Relaxed structures from a DFT study of Y on Cu's site at the intrinsic stacking fault on (111) in Cu (Fm-3m)

They can include metastable forms and reference structures, such as a clean host or a free molecule. Learned potentials proposed many of the starting structures, and made any amorphous part.

A guest at one site (Cu131Y), relaxed in r2SCAN:
132
Lattice="7.5852 -4.3793 0 0 8.7586 0 0 0 22.7193" pbc="T T T"
Cu 5.055 -2.918 2.044
Cu 7.584 -2.919 2.037
Cu 3.789 -0.728 2.036
Cu 6.319 -0.728 2.044
Cu 2.53 1.461 2.037
Cu 5.059 1.461 2.044
Cu 1.264 3.645 2.036
Cu 3.795 3.651 2.044
Cu 6.325 3.652 2.036
Cu 0 5.837 2.044
Cu 2.529 5.837 2.044
Cu 1.264 8.027 2.037
Cu 6.318 -3.646 4.091
Cu 5.04 -1.45 4.088
Cu 7.581 -1.459 4.091
Cu 1.264 0.73 4.08
Cu 3.795 0.733 4.091
Cu 6.321 0.73 4.109
Cu 2.533 2.92 4.091
Cu 5.073 2.929 4.088
Cu 1.264 5.09 4.088
Cu 3.793 5.109 4.109
Cu 0.002 7.295 4.091
Cu 2.527 7.295 4.091
Cu 6.283 -2.168 6.113
Cu 2.531 -0.001 6.125
Cu 1.264 2.192 6.125
Cu 3.831 2.212 6.113
Cu 7.583 4.378 6.125
Cu 1.264 6.525 6.113
Cu 5.043 0.01 6.169
Cu 7.584 -0.016 6.169
Cu 6.336 2.196 6.169
Cu 2.53 4.363 6.169
Cu 5.07 4.389 6.169
Cu 3.778 6.576 6.169
Cu 7.515 -2.879 8.105
Cu 2.599 1.5 8.105
Cu 1.264 7.948 8.105
Cu 5.028 -2.893 8.222
Cu 6.284 -0.718 8.222
Cu 5.085 1.486 8.222
Cu 3.829 3.661 8.222
Cu 0.008 5.801 8.222
Cu 2.52 5.801 8.222
Cu 3.75 -0.706 8.256
Cu 1.264 3.601 8.256
Cu 6.363 3.674 8.256
Cu 5.025 -1.441 10.32
Cu 7.486 -1.367 10.317
Y 1.264 0.73 10.331
Cu 6.321 0.73 10.317
Cu 3.922 0.769 10.317
Cu 7.555 2.788 10.317
Cu 5.088 2.938 10.32
Cu 2.627 3.012 10.317
Cu 1.264 5.073 10.32
Cu 3.793 5.109 10.317
Cu 6.192 5.149 10.317
Cu 2.559 7.167 10.317
Cu 5.027 -2.9 12.421
Cu 3.752 -0.707 12.395
Cu 6.289 -0.714 12.421
Cu 5.086 1.479 12.421
Cu 1.264 3.603 12.395
Cu 3.824 3.665 12.421
Cu 6.361 3.673 12.395
Cu 0.002 5.804 12.421
Cu 2.526 5.804 12.421
Cu 7.504 -2.873 12.532
Cu 2.609 1.506 12.532
Cu 1.264 7.935 12.532
Cu 2.55 -1.471 14.517
Cu 5.061 -1.462 14.482
Cu 1.264 0.73 14.502
Cu 3.814 0.717 14.517
Cu 6.321 0.73 14.489
Cu 0.001 2.944 14.517
Cu 2.527 2.944 14.517
Cu 5.053 2.917 14.482
Cu 7.563 2.908 14.517
Cu 1.264 5.114 14.482
Cu 3.793 5.109 14.489
Cu 6.3 5.096 14.517
Cu 6.323 -2.191 16.55
Cu 3.791 2.189 16.55
Cu 1.264 6.571 16.55
Cu 3.801 -2.193 16.554
Cu -0.001 0 16.553
Cu 2.529 0 16.553
Cu 5.064 -0.006 16.554
Cu 1.264 2.19 16.553
Cu 6.312 2.187 16.554
Cu 0.002 4.388 16.554
Cu 2.526 4.388 16.554
Cu 5.05 4.373 16.554
Cu 5.059 -2.921 18.605
Cu 1.264 -0.73 18.604
Cu 3.793 -0.73 18.603
Cu 6.323 -0.731 18.605
Cu 0 1.46 18.604
Cu 2.529 1.46 18.604
Cu 5.055 1.458 18.605
Cu 1.264 3.65 18.603
Cu 3.79 3.649 18.605
Cu 6.32 3.649 18.603
Cu 0 5.841 18.605
Cu 2.529 5.841 18.605
Cu 2.529 -1.46 20.657
Cu 5.056 -1.459 20.658
Cu 1.264 0.73 20.653
Cu 3.793 0.729 20.657
Cu 6.321 0.73 20.655
Cu 0.001 2.92 20.657
Cu 2.528 2.92 20.657
Cu 5.057 2.92 20.658
Cu 7.584 2.92 20.657
Cu 1.264 5.108 20.658
Cu 3.793 5.109 20.655
Cu 6.321 5.108 20.657
Cu 6.32 -2.189 22.707
Cu 0.001 0.001 22.705
Cu 2.527 0.001 22.705
Cu 5.057 0.002 22.709
Cu 7.584 0 22.709
Cu 1.264 2.188 22.705
Cu 3.793 2.19 22.707
Cu 6.322 2.189 22.709
Cu 2.53 4.379 22.709
Cu 5.056 4.381 22.709
Cu 1.264 6.568 22.707
Cu 3.791 6.568 22.709

A guest at one site (Cu131Y), relaxed in r2SCAN:
132
Lattice="7.5852 -4.3793 0 0 8.7586 0 0 0 22.7193" pbc="T T T"
Cu 5.057 -2.92 2.042
Cu 7.583 -2.916 2.028
Cu 3.791 -0.734 2.028
Cu 6.305 -0.72 2.023
Cu 2.528 1.46 2.018
Cu 5.059 1.463 2.028
Cu 1.26 3.65 2.028
Cu 3.797 3.65 2.028
Cu 6.337 3.659 2.023
Cu 0 5.839 2.042
Cu 2.528 5.82 2.023
Cu 1.266 8.025 2.028
Cu 6.332 -3.64 4.103
Cu 5.043 -1.455 4.103
Cu 7.547 -1.438 4.051
Cu 1.262 0.729 4.063
Cu 3.795 0.729 4.063
Cu 6.31 0.739 4.103
Cu 2.528 2.922 4.063
Cu 5.095 2.941 4.051
Cu 1.262 5.095 4.103
Cu 3.795 5.095 4.103
Cu 0.013 7.304 4.103
Cu 2.528 7.255 4.051
Cu 2.528 -0.08 6.046
Cu 1.195 2.23 6.046
Cu 3.862 2.23 6.046
Cu 6.296 -2.169 6.159
Cu 0.032 0.018 6.183
Cu 5.025 0.018 6.183
Cu 7.555 0.011 6.159
Cu 6.346 2.21 6.159
Cu 2.528 4.343 6.183
Cu 5.087 4.391 6.159
Cu 1.269 6.537 6.159
Cu 3.787 6.537 6.159
Cu 5.057 -2.92 8.247
Cu 0 5.839 8.247
Cu 7.458 -2.916 8.251
Cu 3.853 -0.842 8.251
Cu 6.318 -0.728 8.252
Y 2.528 1.46 8.266
Cu 5.184 1.463 8.251
Cu 6.324 3.651 8.252
Cu 1.197 3.758 8.251
Cu 3.859 3.758 8.251
Cu 2.528 5.836 8.252
Cu 1.203 7.916 8.251
Cu 5.083 -1.476 10.344
Cu 2.528 -1.425 10.332
Cu 6.348 0.715 10.344
Cu 0.031 2.902 10.332
Cu 5.026 2.902 10.332
Cu 7.559 2.903 10.344
Cu 1.263 5.14 10.344
Cu 3.794 5.14 10.344
Cu 6.294 5.095 10.344
Cu 1.179 0.681 10.457
Cu 3.877 0.681 10.457
Cu 2.528 3.018 10.457
Cu 5.057 -2.92 12.42
Cu 6.311 -0.724 12.415
Cu 2.528 1.46 12.426
Cu 6.33 3.655 12.415
Cu 0 5.839 12.42
Cu 2.528 5.828 12.415
Cu 7.564 -2.903 12.451
Cu 3.789 -0.756 12.451
Cu 5.078 1.476 12.451
Cu 1.24 3.659 12.451
Cu 3.817 3.659 12.451
Cu 1.268 8.003 12.451
Cu 5.061 -1.463 14.489
Cu 7.58 -1.457 14.495
Cu 1.264 0.73 14.485
Cu 3.793 0.73 14.485
Cu 6.326 0.728 14.489
Cu 2.528 2.919 14.485
Cu 5.062 2.922 14.495
Cu 7.581 2.916 14.489
Cu 1.264 5.114 14.489
Cu 3.793 5.114 14.489
Cu 6.316 5.107 14.489
Cu 2.528 7.293 14.495
Cu 3.794 -2.189 16.543
Cu 6.321 -2.191 16.543
Cu 2.528 0 16.538
Cu 5.058 0 16.537
Cu 1.264 2.19 16.538
Cu 3.792 2.19 16.538
Cu 6.321 2.188 16.543
Cu 0.001 4.38 16.543
Cu 2.528 4.38 16.537
Cu 5.056 4.38 16.543
Cu 7.584 4.379 16.537
Cu 1.263 6.57 16.543
Cu 5.057 -2.92 18.593
Cu 1.263 -0.73 18.592
Cu 3.793 -0.73 18.592
Cu 6.321 -0.73 18.594
Cu 0 1.459 18.592
Cu 2.528 1.46 18.587
Cu 5.057 1.459 18.592
Cu 1.265 3.65 18.592
Cu 3.792 3.65 18.592
Cu 6.321 3.65 18.594
Cu 0 5.839 18.593
Cu 2.528 5.839 18.594
Cu 6.321 -3.648 20.646
Cu 2.528 -1.46 20.643
Cu 5.056 -1.461 20.646
Cu 1.266 0.731 20.64
Cu 3.791 0.731 20.64
Cu 6.321 0.731 20.646
Cu 0 2.92 20.643
Cu 2.528 2.917 20.64
Cu 5.057 2.92 20.643
Cu 1.263 5.109 20.646
Cu 3.794 5.109 20.646
Cu 0.001 7.298 20.646
Cu 6.319 -2.188 22.699
Cu 0.005 0.003 22.691
Cu 2.528 -0.001 22.693
Cu 5.052 0.003 22.691
Cu 7.583 0.001 22.699
Cu 1.263 2.19 22.693
Cu 3.794 2.19 22.693
Cu 6.323 2.191 22.699
Cu 2.528 4.374 22.691
Cu 5.059 4.38 22.699
Cu 1.264 6.567 22.699
Cu 3.792 6.567 22.699

A guest at one site (Cu131Y), relaxed in r2SCAN:
132
Lattice="7.5852 -4.3793 0 0 8.7586 0 0 0 22.7193" pbc="T T T"
Cu 5.017 -2.897 1.984
Cu 1.266 -0.731 1.996
Cu 3.781 -0.72 2.039
Cu 6.318 -0.744 2.039
Cu 0 1.462 1.996
Cu 2.568 1.483 1.984
Cu 5.071 1.465 2.039
Cu 1.267 3.635 2.039
Cu 6.319 3.648 1.996
Cu 3.804 3.659 2.039
Cu 0 5.794 1.984
Cu 2.514 5.844 2.039
Cu 6.249 -3.608 3.976
Cu 1.336 0.771 3.976
Cu 0 7.216 3.976
Cu 2.496 -1.441 4.118
Cu 5.027 -1.448 4.095
Cu 3.818 0.75 4.095
Cu 6.326 0.698 4.095
Cu 0 2.883 4.118
Cu 2.558 2.931 4.095
Cu 5.089 2.938 4.118
Cu 1.259 5.077 4.095
Cu 3.767 5.129 4.095
Cu 3.792 -2.189 6.188
Cu 6.257 -2.08 6.188
Y 0 0 6.186
Cu 2.655 0 6.188
Cu 5.057 0 6.187
Cu 6.258 2.079 6.188
Cu 3.793 2.19 6.188
Cu 1.328 2.3 6.188
Cu 0 4.379 6.188
Cu 2.528 4.379 6.187
Cu 4.93 4.38 6.188
Cu 1.327 6.459 6.188
Cu 5.088 -2.937 8.257
Cu 3.818 -0.75 8.279
Cu 6.325 -0.698 8.279
Cu 2.497 1.442 8.257
Cu 5.027 1.447 8.279
Cu 3.767 3.63 8.279
Cu 1.26 3.682 8.279
Cu 2.558 5.827 8.279
Cu 0 5.875 8.257
Cu 1.337 -0.772 8.394
Cu 0 1.544 8.394
Cu 6.248 3.607 8.394
Cu 5.07 -1.463 10.341
Cu 3.783 0.72 10.341
Cu 6.317 0.743 10.341
Cu 2.515 2.916 10.341
Cu 1.268 5.122 10.341
Cu 3.802 5.099 10.341
Cu 6.319 -3.648 10.377
Cu 2.567 -1.482 10.392
Cu 1.266 0.731 10.377
Cu 5.018 2.897 10.392
Cu 0 2.964 10.392
Cu 0 7.297 10.377
Cu 5.051 -2.916 12.419
Cu 1.268 -0.732 12.426
Cu 3.799 -0.726 12.425
Cu 6.314 -0.726 12.425
Cu 0 1.464 12.426
Cu 2.534 1.463 12.419
Cu 5.057 1.452 12.425
Cu 6.318 3.647 12.426
Cu 1.271 3.653 12.425
Cu 3.786 3.654 12.425
Cu 0 5.833 12.419
Cu 2.528 5.831 12.425
Cu 6.319 -3.649 14.476
Cu 2.53 -1.461 14.477
Cu 5.058 -1.46 14.48
Cu 1.266 0.731 14.476
Cu 3.792 0.729 14.48
Cu 6.321 0.731 14.48
Cu 0 2.921 14.477
Cu 2.528 2.919 14.48
Cu 5.055 2.919 14.477
Cu 1.264 5.11 14.48
Cu 3.793 5.109 14.48
Cu 0 7.297 14.476
Cu 3.793 -2.19 16.531
Cu 6.322 -2.189 16.529
Cu 0 0 16.523
Cu 2.529 -0.001 16.529
Cu 5.057 0 16.529
Cu 1.263 2.19 16.529
Cu 3.792 2.19 16.531
Cu 6.32 2.19 16.529
Cu 0 4.38 16.531
Cu 2.528 4.379 16.529
Cu 5.057 4.378 16.529
Cu 1.265 6.569 16.529
Cu 5.057 -2.919 18.579
Cu 1.262 -0.729 18.576
Cu 3.793 -0.729 18.582
Cu 6.32 -0.73 18.582
Cu 0 1.458 18.576
Cu 2.528 1.46 18.579
Cu 5.058 1.459 18.582
Cu 1.266 3.649 18.582
Cu 3.792 3.651 18.582
Cu 6.323 3.65 18.576
Cu 0 5.839 18.579
Cu 2.527 5.838 18.582
Cu 6.32 -3.649 20.628
Cu 2.524 -1.457 20.626
Cu 5.055 -1.459 20.635
Cu 1.265 0.731 20.628
Cu 3.794 0.731 20.635
Cu 6.321 0.728 20.635
Cu 0 2.914 20.626
Cu 2.53 2.92 20.635
Cu 5.061 2.922 20.626
Cu 1.264 5.107 20.635
Cu 3.791 5.111 20.635
Cu 0 7.297 20.628
Cu 3.775 -2.18 22.678
Cu 6.316 -2.189 22.682
Cu 0 0 22.671
Cu 2.531 0.004 22.682
Cu 5.057 0 22.696
Cu 1.269 2.19 22.682
Cu 3.81 2.2 22.678
Cu 6.323 2.185 22.682
Cu 0 4.359 22.678
Cu 2.528 4.379 22.696
Cu 5.054 4.383 22.682
Cu 1.262 6.565 22.682

A guest at one site (Cu131Y), relaxed in r2SCAN:
132
Lattice="7.5852 -4.3793 0 0 8.7586 0 0 0 22.7193" pbc="T T T"
Cu 5.057 -2.92 2.06
Cu 7.458 -2.919 2.059
Cu 3.856 -0.84 2.059
Cu 6.321 -0.73 2.059
Y 2.528 1.46 2.059
Cu 5.184 1.46 2.059
Cu 6.321 3.649 2.059
Cu 1.201 3.76 2.059
Cu 3.856 3.76 2.059
Cu 0 5.839 2.06
Cu 2.528 5.839 2.059
Cu 1.201 7.919 2.059
Cu 2.528 -1.423 4.129
Cu 0.032 2.901 4.129
Cu 5.025 2.901 4.129
Cu 5.087 -1.472 4.152
Cu 6.346 0.71 4.152
Cu 7.555 2.908 4.152
Cu 1.269 5.141 4.152
Cu 3.788 5.141 4.152
Cu 6.296 5.089 4.152
Cu 1.193 0.689 4.269
Cu 3.864 0.689 4.269
Cu 2.528 3.002 4.269
Cu 3.795 -2.175 6.208
Cu 6.332 -2.199 6.208
Cu 2.528 -0.003 6.249
Cu 1.262 2.191 6.249
Cu 3.795 2.191 6.249
Cu 6.31 2.18 6.208
Cu 0.014 4.374 6.208
Cu 5.043 4.374 6.208
Cu 1.262 6.583 6.208
Cu 5.096 -0.023 6.262
Cu 2.528 4.425 6.262
Cu 7.546 4.357 6.262
Cu 5.057 -2.92 8.269
Cu 7.582 -2.923 8.283
Cu 3.797 -0.73 8.283
Cu 6.338 -0.74 8.287
Cu 2.528 1.46 8.293
Cu 5.059 1.456 8.283
Cu 6.304 3.64 8.287
Cu 1.266 3.654 8.283
Cu 3.791 3.654 8.283
Cu 0 5.839 8.269
Cu 2.528 5.859 8.287
Cu 1.26 8.028 8.283
Cu 2.528 -1.454 10.342
Cu 5.058 -1.461 10.334
Cu 1.262 0.729 10.338
Cu 3.795 0.729 10.338
Cu 6.322 0.729 10.334
Cu 0.005 2.917 10.342
Cu 2.528 2.922 10.338
Cu 5.052 2.917 10.342
Cu 7.584 2.919 10.334
Cu 1.264 5.111 10.334
Cu 3.792 5.111 10.334
Cu 6.319 5.108 10.334
Cu 5.057 -2.92 12.395
Cu 7.584 -2.921 12.399
Cu 3.795 -0.73 12.399
Cu 6.322 -0.73 12.399
Cu 2.528 1.46 12.394
Cu 5.058 1.458 12.399
Cu 6.32 3.649 12.399
Cu 1.265 3.652 12.399
Cu 3.792 3.652 12.399
Cu 0 5.839 12.395
Cu 2.528 5.84 12.399
Cu 1.262 8.028 12.399
Cu 6.32 -3.649 14.454
Cu 2.528 -1.459 14.452
Cu 5.057 -1.461 14.454
Cu 1.266 0.731 14.45
Cu 3.791 0.731 14.45
Cu 6.322 0.731 14.454
Cu 0 2.919 14.452
Cu 2.528 2.918 14.45
Cu 5.057 2.919 14.452
Cu 1.263 5.11 14.454
Cu 3.794 5.11 14.454
Cu 0 7.297 14.454
Cu 6.319 -2.189 16.507
Cu 0.004 0.003 16.498
Cu 2.528 -0.001 16.501
Cu 5.052 0.003 16.498
Cu 7.583 0.001 16.507
Cu 1.263 2.19 16.501
Cu 3.794 2.19 16.501
Cu 6.323 2.191 16.507
Cu 2.528 4.374 16.498
Cu 5.058 4.38 16.507
Cu 1.264 6.567 16.507
Cu 3.792 6.567 16.507
Cu 6.304 -0.72 18.549
Cu 2.528 1.46 18.544
Cu 6.338 3.659 18.549
Cu 2.528 5.82 18.549
Cu 5.057 -2.92 18.568
Cu 7.583 -2.916 18.554
Cu 3.791 -0.734 18.554
Cu 5.059 1.463 18.554
Cu 1.26 3.65 18.554
Cu 3.797 3.65 18.554
Cu 0 5.839 18.568
Cu 1.266 8.025 18.554
Cu 6.332 -3.64 20.629
Cu 5.043 -1.455 20.629
Cu 7.546 -1.437 20.575
Cu 1.262 0.729 20.588
Cu 3.795 0.729 20.588
Cu 6.31 0.739 20.629
Cu 2.528 2.922 20.588
Cu 5.096 2.942 20.575
Cu 1.262 5.095 20.629
Cu 3.795 5.095 20.629
Cu 0.014 7.304 20.629
Cu 2.528 7.254 20.575
Cu 2.528 -0.083 22.568
Cu 1.192 2.231 22.568
Cu 3.864 2.231 22.568
Cu 6.296 -2.17 22.686
Cu 0.032 0.018 22.709
Cu 5.025 0.018 22.709
Cu 7.555 0.012 22.686
Cu 6.346 2.21 22.686
Cu 2.528 4.343 22.709
Cu 5.087 4.391 22.686
Cu 1.269 6.537 22.686
Cu 3.788 6.537 22.686

A guest at one site (Cu131Y), relaxed in r2SCAN:
132
Lattice="7.5852 -4.3793 0 0 8.7586 0 0 0 22.7193" pbc="T T T"
Cu 5.089 -2.938 2.065
Cu 3.818 -0.75 2.088
Cu 6.326 -0.698 2.088
Cu 2.497 1.441 2.065
Cu 5.027 1.448 2.088
Cu 3.767 3.629 2.088
Cu 1.26 3.681 2.088
Cu 2.558 5.827 2.088
Cu 0 5.876 2.065
Cu 1.336 -0.771 2.206
Cu 0 1.543 2.206
Cu 6.249 3.608 2.206
Cu 5.071 -1.465 4.144
Cu 3.781 0.72 4.144
Cu 6.318 0.744 4.144
Cu 2.515 2.915 4.144
Cu 1.267 5.124 4.144
Cu 3.804 5.1 4.144
Cu 6.319 -3.648 4.186
Cu 2.568 -1.482 4.198
Cu 1.266 0.731 4.186
Cu 5.018 2.897 4.198
Cu 0 2.965 4.198
Cu 0 7.296 4.186
Cu 3.809 -2.199 6.224
Cu 6.323 -2.186 6.22
Cu 0 0 6.23
Cu 2.531 -0.004 6.22
Cu 5.057 0 6.205
Cu 1.262 2.194 6.22
Cu 3.776 2.18 6.224
Cu 6.317 2.189 6.22
Cu 0 4.399 6.224
Cu 2.528 4.379 6.205
Cu 5.054 4.376 6.22
Cu 1.269 6.568 6.22
Cu 5.061 -2.922 8.274
Cu 1.266 -0.731 8.272
Cu 3.794 -0.731 8.266
Cu 6.321 -0.728 8.266
Cu 0 1.461 8.272
Cu 2.524 1.457 8.274
Cu 5.055 1.459 8.266
Cu 3.791 3.648 8.266
Cu 6.32 3.649 8.272
Cu 1.264 3.651 8.266
Cu 0 5.844 8.274
Cu 2.53 5.838 8.266
Cu 6.322 -3.65 10.326
Cu 2.53 -1.46 10.326
Cu 5.058 -1.458 10.323
Cu 1.263 0.729 10.326
Cu 3.793 0.729 10.323
Cu 6.319 0.73 10.323
Cu 0 2.921 10.326
Cu 2.528 2.921 10.323
Cu 5.056 2.919 10.326
Cu 1.266 5.109 10.323
Cu 3.792 5.108 10.323
Cu 0 7.3 10.326
Cu 5.056 -2.919 12.384
Cu 1.263 -0.729 12.383
Cu 3.793 -0.729 12.387
Cu 6.319 -0.73 12.387
Cu 0 1.459 12.383
Cu 2.53 1.46 12.384
Cu 5.058 1.458 12.387
Cu 1.266 3.649 12.387
Cu 6.322 3.65 12.383
Cu 3.792 3.651 12.387
Cu 0 5.838 12.384
Cu 2.528 5.838 12.387
Cu 6.32 -3.649 14.438
Cu 2.524 -1.457 14.435
Cu 5.055 -1.459 14.444
Cu 1.266 0.731 14.438
Cu 3.794 0.731 14.444
Cu 6.321 0.728 14.444
Cu 0 2.915 14.435
Cu 2.53 2.92 14.444
Cu 5.061 2.922 14.435
Cu 1.264 5.107 14.444
Cu 3.791 5.11 14.444
Cu 0 7.297 14.438
Cu 3.776 -2.18 16.486
Cu 6.317 -2.189 16.49
Cu 0 0 16.48
Cu 2.531 0.004 16.49
Cu 5.057 0 16.504
Cu 1.269 2.19 16.49
Cu 3.809 2.199 16.486
Cu 6.323 2.186 16.49
Cu 0 4.36 16.486
Cu 2.528 4.379 16.504
Cu 5.054 4.383 16.49
Cu 1.262 6.565 16.49
Cu 5.018 -2.897 18.511
Cu 1.266 -0.731 18.524
Cu 0 1.462 18.524
Cu 2.568 1.482 18.511
Cu 6.319 3.648 18.524
Cu 0 5.794 18.511
Cu 3.781 -0.72 18.565
Cu 6.318 -0.744 18.565
Cu 5.071 1.465 18.565
Cu 1.267 3.635 18.565
Cu 3.804 3.659 18.565
Cu 2.515 5.844 18.565
Cu 6.249 -3.608 20.504
Cu 1.336 0.771 20.504
Cu 0 7.216 20.504
Cu 2.497 -1.441 20.645
Cu 5.027 -1.448 20.622
Cu 3.818 0.75 20.622
Cu 6.326 0.698 20.622
Cu 0 2.883 20.645
Cu 2.558 2.931 20.622
Cu 5.089 2.938 20.645
Cu 1.26 5.077 20.622
Cu 3.767 5.129 20.622
Cu 3.793 -2.19 22.714
Cu 6.257 -2.08 22.714
Y 0 0 22.714
Cu 2.656 0 22.714
Cu 5.057 0 22.714
Cu 6.257 2.08 22.714
Cu 3.793 2.19 22.714
Cu 1.328 2.3 22.714
Cu 0 4.379 22.714
Cu 2.528 4.379 22.714
Cu 4.93 4.379 22.714
Cu 1.328 6.459 22.714
